Relaxed surfaces of Y3TaN4 (Cmmm)

Miller indices refer to the conventional cell with roughly a = 6.8 Å, b = 9.5 Å, c = 3.4 Å. A slab's termination, or an adsorbate's site, needn't be the most stable one. Unless it was free, the lattice is the bulk crystal's, which may come from another functional.

A (201) slab with O added as an adsorbate (16 N, 1 O, 4 Ta and 12 Y atoms), relaxed in r2SCAN with the first 16 atoms held:
33
Lattice="6.6866 0 0 0.0184 6.6865 0 0 0 22.6146" pbc="T T F"
Y 4.997 1.659 6.483
N 6.537 3.462 6.523
Y 1.673 4.993 6.483
N 3.48 6.527 6.523
Y 1.684 1.68 6.588
N 6.548 6.53 6.553
N 3.429 3.419 6.655
Ta 5.007 4.994 6.791
N 4.965 4.951 8.748
N 4.922 1.754 8.805
N 1.768 4.917 8.805
Y 0.03 0.03 8.919
Y 3.327 0.014 8.908
N 1.748 1.743 8.896
Y 0.023 3.327 8.908
Ta 3.303 3.294 8.931
Ta 1.72 1.715 11.221
N 3.28 3.27 11.237
Y 5.03 5.016 11.232
N 0.099 0.098 11.271
N 3.262 0.112 11.319
Y 5.058 1.658 11.269
N 0.122 3.261 11.319
Y 1.673 5.053 11.268
N 1.631 1.625 13.373
N 5.081 1.6 13.591
Y 3.354 3.344 13.555
N 1.613 5.078 13.591
N 5.152 5.137 13.584
Y 3.313 0.028 13.7
Y 0.038 3.31 13.7
Ta 6.673 6.651 13.803
O 0.149 0.145 15.535

A (201) slab with O added as an adsorbate (16 N, 1 O, 4 Ta and 12 Y atoms), relaxed in r2SCAN with the first 16 atoms held:
33
Lattice="6.6866 0 0 0.0184 6.6865 0 0 0 22.6146" pbc="T T F"
Y 4.997 1.659 6.483
N 6.537 3.462 6.523
Y 1.673 4.993 6.483
N 3.48 6.527 6.523
Y 1.684 1.68 6.588
N 6.548 6.53 6.553
N 3.429 3.419 6.655
Ta 5.007 4.994 6.791
N 4.965 4.951 8.748
N 4.922 1.754 8.805
N 1.768 4.917 8.805
Y 0.03 0.03 8.919
Y 3.327 0.014 8.908
N 1.748 1.743 8.896
Y 0.023 3.327 8.908
Ta 3.303 3.294 8.931
Ta 1.751 1.782 11.245
N 3.285 3.282 11.186
Y 1.675 5.031 11.243
Y 5.028 4.978 11.205
N 3.272 0.099 11.313
Y 5.057 1.658 11.267
N 0.148 3.223 11.312
N 0.065 0.041 11.445
N 1.808 1.761 13.265
N 4.873 1.763 13.501
Y 3.367 3.416 13.525
Ta 0.02 6.45 13.627
Y 3.323 0.115 13.672
N 1.535 5.11 13.657
N 5.183 5.133 13.652
Y 0.028 3.035 13.878
O 0.138 0.827 15.115

A (201) slab with O added as an adsorbate (16 N, 1 O, 4 Ta and 12 Y atoms), relaxed in r2SCAN with the first 16 atoms held:
33
Lattice="6.6866 0 0 0.0184 6.6865 0 0 0 22.6146" pbc="T T F"
Y 4.997 1.659 6.483
N 6.537 3.462 6.523
Y 1.673 4.993 6.483
N 3.48 6.527 6.523
Y 1.684 1.68 6.588
N 6.548 6.53 6.553
N 3.429 3.419 6.655
Ta 5.007 4.994 6.791
N 4.965 4.951 8.748
N 4.922 1.754 8.805
N 1.768 4.917 8.805
Y 0.03 0.03 8.919
Y 3.327 0.014 8.908
N 1.748 1.743 8.896
Y 0.023 3.327 8.908
Ta 3.303 3.294 8.931
Y 4.984 4.936 11.237
Y 1.696 4.994 11.245
N 6.679 0.017 11.346
N 3.274 0.108 11.306
Y 5.009 1.713 11.273
Ta 1.732 1.787 11.258
N 0.148 3.236 11.274
N 3.247 3.249 11.271
N 1.573 1.529 13.259
Ta 6.68 6.665 13.308
N 1.508 5.324 13.506
N 5.197 5.191 13.603
Y 3.326 0.05 13.67
N 5.201 1.558 13.664
Y 3.368 3.349 13.907
Y 0.232 3.334 14.024
O 1.939 3.259 15.326

A (201) slab (16 N, 4 Ta and 12 Y atoms), relaxed in r2SCAN with the first 16 atoms held:
32
Lattice="6.6866 0 0 0.0184 6.6865 0 0 0 22.6146" pbc="T T F"
Y 4.997 1.659 6.483
N 6.537 3.462 6.523
Y 1.673 4.993 6.483
N 3.48 6.527 6.523
Y 1.684 1.68 6.588
N 6.548 6.53 6.553
N 3.429 3.419 6.655
Ta 5.007 4.994 6.791
N 4.965 4.951 8.748
N 4.922 1.754 8.805
N 1.768 4.917 8.805
Y 0.03 0.03 8.919
Y 3.327 0.014 8.908
N 1.748 1.743 8.896
Y 0.023 3.327 8.908
Ta 3.303 3.294 8.931
Ta 1.742 1.737 11.19
Y 5.019 1.703 11.209
N 3.296 3.287 11.222
Y 1.717 5.014 11.209
Y 5.013 4.999 11.198
N 3.275 0.111 11.311
N 0.12 3.274 11.312
N 0.076 0.076 11.365
Ta 0.03 0.03 13.321
N 1.62 1.616 13.449
Y 3.359 3.35 13.528
Y 3.365 0.037 13.634
N 5.191 1.565 13.592
Y 0.046 3.366 13.634
N 1.579 5.187 13.591
N 5.203 5.189 13.565

A (201) slab (16 N, 4 Ta and 12 Y atoms), relaxed in RPBE:
32
Lattice="6.746 0 0 0.0226 6.7459 0 0 0 22.68" pbc="T T F"
Y 5.043 1.677 7.748
Y 1.694 5.037 7.748
Y 1.702 1.696 7.844
N 6.599 3.493 7.765
N 3.515 6.587 7.765
N 6.609 6.587 7.793
N 3.456 3.445 7.899
Ta 5.061 5.044 8.045
N 5.013 4.996 10.021
N 4.969 1.77 10.079
N 1.786 4.963 10.079
Y 0.03 0.03 10.19
Y 3.356 0.015 10.179
N 1.765 1.76 10.17
Ta 3.335 3.324 10.198
Y 0.027 3.356 10.179
Ta 1.756 1.75 12.482
Y 5.064 1.717 12.501
N 3.325 3.314 12.51
Y 5.061 5.044 12.49
Y 1.734 5.058 12.501
N 3.304 0.111 12.601
N 0.122 3.304 12.601
N 0.077 0.077 12.659
Ta 0.03 0.03 14.635
N 1.634 1.629 14.781
Y 3.389 3.378 14.836
Y 3.397 0.036 14.932
N 5.238 1.58 14.915
Y 0.048 3.397 14.932
N 1.598 5.232 14.915
N 5.25 5.232 14.887

A (201) slab with N added as an adsorbate (17 N, 4 Ta and 12 Y atoms), relaxed in RPBE with the first 16 atoms held:
33
Lattice="6.746 0 0 0.0226 6.7459 0 0 0 22.68" pbc="T T F"
Y 5.043 1.677 6.498
N 6.599 3.493 6.515
Y 1.694 5.037 6.498
N 3.515 6.587 6.515
N 6.609 6.587 6.543
Y 1.702 1.696 6.594
N 3.456 3.445 6.649
Ta 5.061 5.044 6.795
N 4.969 1.77 8.829
N 1.786 4.963 8.829
N 5.013 4.996 8.771
Y 0.03 0.03 8.94
Y 3.356 0.015 8.929
N 1.765 1.76 8.92
Ta 3.335 3.324 8.948
Y 0.027 3.356 8.929
N 3.29 3.31 11.224
Ta 1.729 1.784 11.342
N 0.152 3.227 11.301
Y 5.069 5.024 11.281
Y 1.671 5.077 11.343
N 0.062 0.05 11.427
N 3.289 0.081 11.362
Y 5.1 1.661 11.357
N 1.826 1.788 13.311
N 4.885 1.781 13.582
Y 3.397 3.476 13.63
N 1.593 5.124 13.744
Y 3.329 0.104 13.834
N 5.146 5.153 13.759
Ta 6.753 6.476 13.766
Y 0.016 2.923 14.161
N 0.15 0.841 15.231

A (201) slab with N added as an adsorbate (17 N, 4 Ta and 12 Y atoms), relaxed in RPBE with the first 16 atoms held:
33
Lattice="6.746 0 0 0.0226 6.7459 0 0 0 22.68" pbc="T T F"
Y 5.043 1.677 6.498
N 6.599 3.493 6.515
Y 1.694 5.037 6.498
N 3.515 6.587 6.515
N 6.609 6.587 6.543
Y 1.702 1.696 6.594
N 3.456 3.445 6.649
Ta 5.061 5.044 6.795
N 4.969 1.77 8.829
N 1.786 4.963 8.829
N 5.013 4.996 8.771
Y 0.03 0.03 8.94
Y 3.356 0.015 8.929
N 1.765 1.76 8.92
Ta 3.335 3.324 8.948
Y 0.027 3.356 8.929
Y 5.053 5.053 11.243
N 3.291 0.129 11.346
Y 5.073 1.706 11.266
Ta 1.752 1.769 11.267
N 3.31 3.316 11.267
Y 1.709 5.082 11.269
N 0.05 0.075 11.426
N 0.129 3.29 11.357
N 1.674 1.711 13.462
N 1.678 5.125 13.491
Ta 6.695 6.733 13.512
Y 3.432 3.35 13.565
N 5.198 5.233 13.609
N 5.244 1.544 13.735
Y 3.304 0.033 13.78
Y 0.07 3.412 13.775
N 1.256 5.644 14.783

A (201) slab with N added as an adsorbate (17 N, 4 Ta and 12 Y atoms), relaxed in RPBE with the first 16 atoms held:
33
Lattice="6.746 0 0 0.0226 6.7459 0 0 0 22.68" pbc="T T F"
Y 5.043 1.677 6.498
N 6.599 3.493 6.515
Y 1.694 5.037 6.498
N 3.515 6.587 6.515
N 6.609 6.587 6.543
Y 1.702 1.696 6.594
N 3.456 3.445 6.649
Ta 5.061 5.044 6.795
N 4.969 1.77 8.829
N 1.786 4.963 8.829
N 5.013 4.996 8.771
Y 0.03 0.03 8.94
Y 3.356 0.015 8.929
N 1.765 1.76 8.92
Ta 3.335 3.324 8.948
Y 0.027 3.356 8.929
Ta 1.768 1.763 11.212
Y 5.053 5.044 11.23
N 3.297 0.12 11.347
Y 5.075 1.7 11.286
N 0.132 3.291 11.339
N 3.338 3.322 11.257
Y 1.721 5.064 11.264
N 0.073 0.062 11.468
N 1.823 1.822 13.384
Ta 0.027 6.645 13.502
N 5.09 1.648 13.641
Y 3.458 3.442 13.581
N 1.559 5.174 13.635
N 5.265 5.251 13.724
Y 3.324 0.105 13.792
Y 0.071 3.283 13.79
N 1.204 1.244 14.614
